Relaxed structures from a DFT study of one added water molecule (whole or as two hydroxyls) in amorphous In-Ga-Zn oxide (In:Ga:Zn = 3:2:1)

They can include metastable forms and reference structures, such as a clean host or a free molecule. Learned potentials proposed many of the starting structures, and made any amorphous part.

A periodic cell (Ga24H2In36O103Zn12), relaxed in r2SCAN:
177
Lattice="12.9878 0 0 0 12.9878 0 0 0 12.9878" pbc="T T T"
O 10.1 11.406 0.136
O 0.745 11.676 0.103
O 8.963 9.13 0.426
Ga 10.321 0.215 0.537
O 0.569 2.387 0.715
O 12.31 9.435 0.759
In 2.735 11.921 0.817
O 3.034 5.866 0.918
Ga 0.427 8.001 0.911
O 5.505 0.589 1.131
Ga 4.292 4.48 1.103
In 7.428 1.444 1.157
O 7.551 3.549 1.415
O 0.127 6.194 1.396
O 10.536 6.8 1.358
O 11.54 3.999 1.534
O 5.732 5.537 1.531
O 6.567 8.132 1.469
In 5.943 10.163 1.595
Ga 12.559 11.157 1.554
In 8.614 7.517 1.717
O 9.639 1.464 1.774
Zn 9.302 10.441 1.827
O 11.75 12.916 1.89
O 3.961 10.773 1.995
O 7.62 11.318 2.14
In 2.072 2.417 2.154
In 11.859 2.104 2.266
Ga 11.544 5.635 2.342
O 1.558 8.299 2.342
O 4.066 3.153 2.449
O 2.797 0.433 2.592
In 1.958 6.3 2.732
O 10.95 10.596 2.788
O 0.898 10.964 2.871
Ga 7.255 4.473 2.981
In 4.832 0.763 3.088
O 1.641 4.287 3.084
In 5.591 7.144 3.08
O 7.681 6.257 3.234
O 6.957 1.258 3.537
O 0.539 1.729 3.53
O 8.873 8.501 3.549
Zn 9.07 1.736 3.644
O 5.368 9.289 3.639
Zn 10.878 12.293 3.711
Ga 0.904 9.308 3.845
Ga 3.874 10.507 3.839
O 3.837 6.368 3.883
O 12.365 8.143 3.975
In 1.339 12.734 3.996
O 8.51 3.57 4.088
Zn 4.022 4.339 4.066
O 11.076 5.502 4.137
In 7.426 12.05 4.067
O 10.943 2.455 4.226
O 5.346 11.931 4.174
In 10.653 9.156 4.335
O 5.958 4.332 4.354
O 9.242 12.961 4.494
O 2.689 9.162 4.59
Ga 10.124 4.047 4.843
Ga 8.254 7.209 4.846
Zn 1.184 4.381 4.934
O 12.402 12.621 4.878
O 1.233 6.36 4.986
O 2.946 11.737 4.995
O 4.625 1.437 5.114
Zn 12.309 6.75 5.314
O 6.407 7.571 5.32
In 6.555 2.532 5.392
Ga 6.138 9.421 5.363
O 7.628 10.453 5.437
In 12.43 1.7 5.546
O 2.961 3.762 5.624
O 0.37 10.094 5.582
In 2.93 7.353 5.711
O 10.542 10.729 5.682
O 1.522 0.973 5.914
Ga 3.077 1.953 5.912
O 8.146 5.691 6.016
O 9.485 8.012 6.063
Zn 4.657 12.284 6.139
O 0.008 3.626 6.184
Ga 12.148 11.358 6.265
Zn 9.251 0.261 6.441
O 8.219 1.933 6.524
In 6.093 5.668 6.49
O 4.924 10.215 6.469
In 2.143 10.516 6.562
O 10.248 3.854 6.711
O 11.102 0.648 6.881
O 4.074 6.093 6.883
O 5.702 3.601 7.05
O 11.532 6.307 7.019
In 9.053 9.887 6.959
Ga 11.908 4.535 7.309
O 2.653 8.683 7.355
O 5.845 0.111 7.459
In 9.445 6.258 7.533
In 3.531 4.245 7.705
O 3.227 1.986 7.774
O 0.181 11.725 7.77
O 8.81 11.91 7.793
O 3.056 11.977 7.85
Ga 8.851 2.959 7.91
In 1.576 0.468 8.02
Zn 4.499 9.583 8.185
O 0.023 1.821 8.433
O 7.393 9.592 8.355
O 10.673 10.016 8.408
Ga 11.365 0.973 8.64
In 5.218 1.747 8.64
O 6.21 6.206 8.641
In 6.804 11.685 8.63
O 8.737 4.606 8.796
O 1.854 4.517 9
O 12.141 4.454 9.123
O 9.396 7.548 9.146
O 9.997 2.092 9.216
O 7.221 2.37 9.185
Zn 1.917 8.503 9.156
O 0.271 7.539 9.263
Ga 9.747 11.378 9.394
O 4.654 3.724 9.496
In 11.398 8.391 9.542
Ga 0.639 3.161 9.565
In 6.728 4.41 9.628
O 5.107 10.898 9.634
Ga 12.984 11.346 9.649
O 3.986 8.471 9.663
O 11.239 12.479 9.747
Ga 5.118 7.041 9.833
Ga 8.056 8.633 9.804
O 1.653 10.305 9.819
Zn 0.526 5.868 10.02
In 3.216 11.91 10.09
O 8.079 12.406 10.238
O 1.13 12.833 10.169
O 4.333 0.766 10.334
H 2.854 1.744 10.305
In 10.705 3.656 10.546
O 2.114 2.334 10.595
O 9.082 10.03 10.675
O 6.559 8.028 10.795
O 12.214 10.083 10.796
In 8.117 1.466 10.879
In 3.142 4.245 10.92
O 3.909 6.189 10.975
O 12.645 2.838 11.128
H 11.307 0.195 11.356
In 4.89 9.65 11.387
O 10.866 7.722 11.492
O 8.966 3.289 11.606
O 6.434 5.044 11.598
O 1.365 5.24 11.644
Zn 1.243 10.053 11.814
O 11.291 5.11 11.867
In 0.751 1.012 12.015
O 3.245 10.873 11.963
O 11.53 0.694 12.173
O 6.622 2.245 12.189
In 8.128 11.303 12.167
In 10.765 9.581 12.328
In 4.651 1.472 12.353
Ga 2.992 7.023 12.436
O 1.515 8.142 12.386
Ga 10.21 6.383 12.533
Ga 7.68 4.146 12.643
O 6.247 10.682 12.587
O 8.535 0.361 12.692
O 3.916 3.427 12.666
In 6.265 6.858 12.721
O 4.512 8.083 12.734
O 2.732 0.731 12.799
In 12.959 4.312 12.904
O 8.394 6.056 12.956

A periodic cell (Ga24H2In36O103Zn12), relaxed in HSE06:
177
Lattice="12.9878 0 0 0 12.9878 0 0 0 12.9878" pbc="T T T"
O 10.038 11.402 0.127
O 0.795 11.617 0.158
Ga 10.324 0.198 0.534
O 9.014 9.066 0.459
O 0.595 2.382 0.711
O 12.292 9.425 0.781
In 2.773 11.941 0.797
O 3 5.886 0.905
Ga 0.424 8.001 0.931
O 5.52 0.649 1.132
In 7.443 1.478 1.126
Ga 4.269 4.511 1.075
O 7.541 3.572 1.404
O 0.115 6.192 1.379
O 10.514 6.728 1.376
O 11.557 3.951 1.513
O 5.697 5.584 1.462
O 6.588 8.132 1.473
In 5.965 10.144 1.582
Ga 12.578 11.134 1.583
In 8.62 7.483 1.738
O 9.626 1.436 1.768
Zn 9.293 10.424 1.81
O 11.744 12.889 1.894
O 3.992 10.791 1.972
O 7.615 11.294 2.149
In 2.062 2.426 2.18
In 11.879 2.07 2.254
Ga 11.565 5.581 2.324
O 4.014 3.216 2.428
O 1.527 8.268 2.384
O 2.817 0.444 2.596
In 1.942 6.27 2.729
O 10.924 10.587 2.804
O 0.875 10.946 2.931
Ga 7.306 4.444 3.008
In 5.587 7.13 3.049
In 4.853 0.734 3.084
O 1.538 4.283 3.07
O 7.64 6.246 3.241
O 0.544 1.682 3.52
O 6.962 1.252 3.561
Zn 9.074 1.717 3.641
O 8.874 8.455 3.565
O 5.369 9.278 3.62
Zn 10.902 12.27 3.747
Ga 3.89 10.5 3.805
O 3.839 6.353 3.854
Ga 0.909 9.295 3.889
In 1.354 12.722 4.003
O 8.581 3.575 4.063
Zn 4.058 4.338 4.075
O 11.143 5.459 4.123
O 12.359 8.181 4.058
In 7.449 12.041 4.054
O 10.973 2.414 4.202
O 5.378 11.92 4.159
O 5.988 4.265 4.33
In 10.625 9.151 4.336
O 9.248 12.944 4.503
O 2.719 9.152 4.588
Ga 10.192 4.014 4.821
Zn 1.186 4.377 4.946
Ga 8.214 7.212 4.866
O 12.424 12.594 4.919
O 1.246 6.355 4.994
O 2.982 11.735 4.961
O 4.619 1.409 5.108
Zn 12.318 6.732 5.324
O 6.378 7.578 5.328
Ga 6.129 9.426 5.344
In 6.527 2.505 5.41
O 7.623 10.45 5.433
In 12.44 1.68 5.542
O 2.961 3.734 5.603
In 2.942 7.333 5.696
O 0.459 10.088 5.654
O 10.584 10.693 5.709
O 1.529 0.96 5.912
Ga 3.08 1.936 5.916
O 8.11 5.713 6.038
O 9.447 8.02 6.082
Zn 4.709 12.299 6.1
O 12.971 3.612 6.173
Ga 12.199 11.304 6.285
Zn 9.251 0.282 6.446
O 8.189 1.941 6.53
In 6.086 5.673 6.526
O 4.912 10.217 6.457
In 2.279 10.479 6.52
O 10.24 3.848 6.687
O 4.064 6.05 6.836
O 11.071 0.752 6.879
O 5.671 3.605 7.034
O 11.507 6.28 7.016
In 9.049 9.898 6.961
Ga 11.888 4.514 7.308
O 2.697 8.649 7.35
O 5.83 0.117 7.478
In 9.433 6.28 7.532
In 3.522 4.228 7.693
O 3.224 1.972 7.771
O 0.093 11.789 7.827
O 8.813 11.913 7.793
Ga 8.857 2.982 7.885
O 3.016 11.959 7.864
In 1.55 0.445 8.009
Zn 4.563 9.584 8.201
O 7.384 9.616 8.358
O 10.647 10.008 8.424
O 0.035 1.812 8.454
Ga 11.361 0.989 8.639
In 6.814 11.71 8.632
In 5.195 1.75 8.658
O 8.69 4.624 8.748
O 6.159 6.206 8.653
O 1.846 4.509 8.973
O 12.131 4.439 9.119
O 9.388 7.56 9.149
Zn 1.9 8.537 9.125
O 9.991 2.126 9.207
O 7.185 2.386 9.186
O 0.25 7.562 9.27
Ga 9.752 11.385 9.39
O 4.63 3.737 9.487
Ga 0.635 3.163 9.571
In 6.708 4.416 9.616
In 11.385 8.409 9.563
O 5.117 10.927 9.632
O 4.008 8.496 9.677
Ga 12.971 11.366 9.681
Ga 8.058 8.655 9.801
O 1.632 10.312 9.849
O 11.202 12.517 9.767
Ga 5.112 7.052 9.87
Zn 0.505 5.869 9.983
In 3.211 11.918 10.085
O 8.053 12.449 10.223
O 1.134 12.836 10.195
O 4.319 0.777 10.341
H 2.838 1.76 10.307
O 2.109 2.352 10.601
In 10.706 3.652 10.554
O 9.057 10.063 10.676
O 6.568 8.039 10.793
O 12.173 10.107 10.805
In 8.1 1.504 10.861
In 3.125 4.274 10.907
O 3.881 6.216 10.996
O 12.622 2.817 11.124
H 11.333 0.203 11.361
In 4.914 9.679 11.376
O 10.854 7.733 11.499
O 8.951 3.314 11.584
O 6.447 5.075 11.569
O 1.315 5.185 11.597
Zn 1.271 10.062 11.836
O 11.273 5.105 11.87
O 3.282 10.897 11.949
In 0.774 1.041 12.006
In 8.113 11.371 12.123
O 11.58 0.636 12.203
O 6.618 2.261 12.181
In 4.647 1.508 12.348
In 10.756 9.585 12.345
O 1.532 8.161 12.426
Ga 10.208 6.39 12.538
Ga 3.027 7.08 12.466
O 3.927 3.457 12.632
Ga 7.675 4.176 12.63
O 6.281 10.675 12.585
O 8.55 0.403 12.659
In 6.29 6.878 12.716
O 4.549 8.118 12.726
O 2.744 0.736 12.789
In 12.946 4.291 12.884
O 8.389 6.063 12.949

A periodic cell (Ga24H2In36O103Zn12), relaxed in r2SCAN:
177
Lattice="12.9878 0 0 0 12.9878 0 0 0 12.9878" pbc="T T T"
O 10.199 11.472 0.068
O 0.681 11.804 0.073
In 0.297 4.432 0.153
O 9.002 9.187 0.372
Ga 10.308 0.317 0.453
O 12.338 9.498 0.713
O 0.659 2.427 0.76
In 2.727 11.974 0.802
O 2.932 5.844 0.87
Ga 0.449 8.069 0.917
Ga 4.234 4.501 1.034
O 5.471 0.619 1.122
In 7.41 1.471 1.192
O 10.568 6.786 1.29
O 7.538 3.59 1.439
O 5.655 5.593 1.402
O 0.143 6.268 1.42
O 6.589 8.141 1.4
O 11.605 4.045 1.513
Ga 12.504 11.215 1.54
In 8.635 7.515 1.607
In 5.933 10.17 1.584
O 9.593 1.486 1.778
Zn 9.327 10.502 1.778
O 11.735 12.975 1.867
O 3.955 10.824 1.999
O 7.622 11.31 2.133
In 11.873 2.131 2.229
In 2.092 2.457 2.252
O 1.603 8.369 2.31
O 4.06 3.234 2.414
Ga 11.549 5.668 2.354
O 2.797 0.452 2.553
In 2.003 6.365 2.749
O 10.951 10.649 2.764
O 0.89 10.995 2.817
O 1.531 4.339 3.014
Ga 7.331 4.465 3.028
In 5.594 7.137 3.018
In 4.844 0.694 3.094
O 7.68 6.267 3.147
O 6.966 1.248 3.525
O 0.542 1.739 3.544
O 8.926 8.486 3.45
Zn 9.112 1.738 3.647
O 5.344 9.272 3.597
Zn 10.869 12.348 3.696
Ga 0.896 9.331 3.82
Ga 3.839 10.465 3.837
O 3.859 6.362 3.866
O 12.343 8.175 3.898
In 1.327 12.739 3.975
O 8.538 3.55 4.136
Zn 4.086 4.37 4.059
O 11.051 5.529 4.131
In 7.435 12.045 4.063
O 10.972 2.488 4.22
O 5.352 11.9 4.198
In 10.65 9.203 4.317
O 6.007 4.336 4.359
O 9.233 12.977 4.511
O 2.652 9.134 4.632
O 1.2 6.405 4.814
Ga 8.283 7.242 4.76
Ga 10.149 4.06 4.893
Zn 1.185 4.417 4.903
O 12.395 12.66 4.859
O 2.926 11.728 4.97
O 4.668 1.463 5.066
Zn 12.289 6.781 5.251
O 6.44 7.571 5.257
Ga 6.111 9.403 5.335
In 6.62 2.523 5.397
O 7.612 10.427 5.398
O 0.312 10.121 5.53
In 12.447 1.737 5.562
O 2.969 3.738 5.565
O 10.517 10.778 5.653
In 2.785 7.293 5.85
O 1.544 0.971 5.901
Ga 3.108 1.924 5.862
O 8.204 5.716 5.905
O 9.469 8.069 6.012
O 0.022 3.673 6.18
Zn 4.659 12.223 6.171
Ga 12.118 11.413 6.252
In 6.157 5.701 6.439
Zn 9.238 0.288 6.46
O 4.897 10.168 6.455
In 2.076 10.527 6.544
O 8.287 1.986 6.578
O 10.326 3.914 6.754
O 4.114 6.046 6.823
O 11.11 0.631 6.87
In 9.03 9.923 6.931
O 5.776 3.62 7.036
O 11.497 6.419 6.986
Ga 11.99 4.681 7.316
O 5.892 0.082 7.437
O 2.55 8.719 7.413
O 1.196 6.077 7.487
In 9.426 6.289 7.487
In 3.718 4.146 7.62
O 3.34 1.914 7.719
O 0.237 11.714 7.724
O 3.097 11.935 7.842
O 8.801 11.926 7.794
In 1.642 0.462 7.998
Ga 8.955 3.006 7.981
H 0.679 6.71 8.075
H 1.559 5.447 8.153
Zn 4.38 9.67 8.198
O 0.049 1.805 8.345
O 10.673 10.052 8.35
O 7.397 9.608 8.353
Ga 11.377 0.976 8.627
O 8.588 4.682 8.64
O 6.185 6.242 8.597
In 5.292 1.69 8.673
In 6.805 11.676 8.67
O 2.089 4.152 9.029
O 12.195 4.518 9.143
O 9.391 7.562 9.132
O 7.28 2.361 9.219
Zn 1.867 8.525 9.25
O 10.124 2.157 9.312
Ga 0.538 3.252 9.359
O 0.211 7.489 9.385
Ga 9.769 11.408 9.385
O 4.718 3.673 9.508
In 11.354 8.449 9.483
In 6.737 4.436 9.599
Ga 12.985 11.404 9.627
O 3.929 8.495 9.675
O 5.083 10.9 9.652
O 11.296 12.463 9.686
Ga 5.111 7.1 9.769
Ga 8.046 8.64 9.789
O 1.639 10.361 9.834
O 1.173 12.919 10.139
In 3.224 11.997 10.161
O 8.124 12.389 10.251
O 4.534 0.691 10.365
Zn 12.864 5.971 10.542
O 9.13 10.002 10.655
In 3.172 4.313 10.849
O 6.538 8.05 10.774
O 12.212 10.088 10.758
In 8.091 1.465 10.925
O 3.976 6.208 10.962
O 0.214 2.777 11.085
In 11.005 3.042 11.175
In 4.858 9.66 11.401
O 11.026 7.613 11.474
O 6.462 5.048 11.579
O 1.427 5.372 11.634
O 9.014 3.267 11.678
O 11.546 5.001 11.848
Zn 1.213 10.083 11.799
O 3.202 10.871 11.991
In 0.618 0.897 12.121
O 6.619 2.305 12.233
In 8.165 11.276 12.169
O 11.414 1.267 12.304
In 4.651 1.494 12.325
O 1.474 8.17 12.347
In 10.793 9.553 12.279
Ga 2.928 7.011 12.377
Ga 10.312 6.249 12.483
O 2.712 0.704 12.613
O 3.79 3.42 12.595
O 6.258 10.675 12.573
O 8.471 0.342 12.718
Ga 7.692 4.157 12.65
In 6.194 6.857 12.668
O 4.442 8.089 12.731
O 8.484 6.021 12.878

A periodic cell (Ga24H2In36O103Zn12), relaxed in HSE06:
177
Lattice="12.9878 0 0 0 12.9878 0 0 0 12.9878" pbc="T T T"
In 0.267 4.404 0.118
O 10.146 11.472 0.062
O 0.708 11.807 0.108
O 9.046 9.138 0.4
Ga 10.283 0.31 0.459
O 12.351 9.501 0.709
O 0.677 2.422 0.757
In 2.758 11.997 0.793
O 2.925 5.881 0.855
Ga 0.45 8.057 0.92
Ga 4.221 4.531 1.006
O 5.469 0.667 1.133
In 7.404 1.494 1.18
O 5.639 5.627 1.346
O 10.55 6.719 1.298
O 7.528 3.604 1.436
O 0.135 6.251 1.396
O 6.616 8.14 1.41
O 11.615 3.995 1.49
In 8.649 7.492 1.632
In 5.948 10.151 1.574
Ga 12.518 11.206 1.563
O 9.547 1.45 1.779
Zn 9.321 10.493 1.761
O 11.716 12.958 1.872
O 3.975 10.834 1.982
O 7.615 11.286 2.145
In 11.901 2.097 2.214
In 2.094 2.46 2.255
Ga 11.566 5.615 2.329
O 1.578 8.337 2.334
O 4.027 3.278 2.385
O 2.817 0.459 2.566
In 1.998 6.339 2.744
O 10.94 10.637 2.769
O 0.88 10.983 2.853
O 1.497 4.331 3.011
Ga 7.364 4.447 3.048
In 5.595 7.126 2.991
In 4.86 0.675 3.103
O 7.652 6.258 3.159
O 0.554 1.704 3.529
O 8.933 8.446 3.469
O 6.967 1.242 3.552
Zn 9.107 1.722 3.648
O 5.346 9.267 3.582
Zn 10.886 12.325 3.725
O 3.87 6.35 3.826
Ga 0.905 9.319 3.842
Ga 3.851 10.462 3.814
O 12.342 8.2 3.952
In 1.345 12.73 3.98
O 8.59 3.557 4.125
Zn 4.107 4.368 4.055
O 11.11 5.482 4.109
In 7.45 12.038 4.053
O 10.997 2.445 4.189
O 5.374 11.892 4.191
O 6.026 4.282 4.344
In 10.633 9.194 4.314
O 9.237 12.959 4.518
O 2.677 9.126 4.625
O 1.224 6.404 4.817
Ga 8.251 7.247 4.783
Ga 10.21 4.023 4.866
Zn 1.203 4.414 4.912
O 12.419 12.637 4.885
O 2.95 11.723 4.951
O 4.667 1.435 5.076
Zn 12.3 6.759 5.245
O 6.416 7.583 5.264
Ga 6.107 9.414 5.319
In 6.6 2.511 5.418
O 7.611 10.429 5.394
In 12.461 1.719 5.548
O 2.979 3.718 5.556
O 0.381 10.107 5.572
O 10.557 10.746 5.668
In 2.792 7.294 5.846
O 1.552 0.965 5.899
Ga 3.115 1.914 5.872
O 8.165 5.743 5.936
O 9.444 8.077 6.027
Zn 4.7 12.234 6.15
O 12.984 3.664 6.152
Ga 12.165 11.363 6.254
O 4.899 10.178 6.45
Zn 9.246 0.307 6.461
In 6.142 5.714 6.462
In 2.157 10.514 6.525
O 8.257 1.988 6.592
O 10.317 3.897 6.729
O 4.099 6.021 6.784
O 11.096 0.721 6.863
In 9.032 9.933 6.928
O 5.757 3.638 7.027
O 11.473 6.386 6.963
Ga 11.97 4.655 7.304
O 2.585 8.712 7.411
O 5.874 0.09 7.47
O 1.195 6.09 7.498
In 9.419 6.303 7.487
In 3.712 4.14 7.617
O 3.336 1.907 7.723
O 0.204 11.739 7.75
O 8.808 11.928 7.786
O 3.07 11.931 7.856
In 1.624 0.449 7.992
Ga 8.966 3.021 7.961
H 1.544 5.442 8.148
H 0.669 6.708 8.082
Zn 4.418 9.675 8.209
O 0.067 1.802 8.36
O 7.405 9.632 8.357
O 10.654 10.044 8.365
Ga 11.382 0.999 8.621
O 8.567 4.686 8.615
O 6.136 6.24 8.606
In 5.261 1.689 8.705
In 6.819 11.692 8.666
O 2.085 4.148 9.02
O 12.205 4.514 9.118
O 9.392 7.568 9.133
O 7.239 2.37 9.231
Zn 1.856 8.543 9.232
O 10.127 2.181 9.305
Ga 0.537 3.254 9.374
O 0.187 7.504 9.383
Ga 9.772 11.416 9.377
O 4.697 3.691 9.503
In 11.344 8.464 9.507
In 6.72 4.439 9.578
Ga 12.973 11.417 9.64
O 3.952 8.518 9.688
O 5.095 10.928 9.651
O 11.281 12.485 9.677
Ga 5.114 7.115 9.806
Ga 8.058 8.659 9.784
O 1.621 10.362 9.858
In 3.216 12 10.153
O 8.112 12.416 10.234
O 1.173 12.914 10.158
O 4.504 0.701 10.388
Zn 12.843 5.955 10.514
O 9.118 10.027 10.66
In 3.157 4.361 10.839
O 6.558 8.059 10.77
O 12.184 10.109 10.768
In 8.052 1.486 10.922
O 3.954 6.247 10.991
O 0.16 2.743 11.076
In 10.975 3.014 11.198
In 4.881 9.7 11.389
O 6.479 5.074 11.546
O 11.01 7.623 11.484
O 1.37 5.302 11.599
O 8.993 3.258 11.684
O 11.501 4.985 11.832
Zn 1.221 10.099 11.817
O 3.227 10.9 11.983
In 0.621 0.897 12.13
In 8.157 11.319 12.133
O 6.598 2.323 12.238
O 11.412 1.261 12.342
In 4.632 1.527 12.333
In 10.789 9.558 12.294
Ga 2.998 7.093 12.424
O 1.508 8.187 12.377
Ga 10.295 6.25 12.477
O 2.709 0.727 12.638
O 3.792 3.453 12.564
Ga 7.669 4.163 12.642
O 6.29 10.669 12.576
O 8.452 0.364 12.695
In 6.252 6.878 12.66
O 4.511 8.14 12.73
O 8.467 6.033 12.877
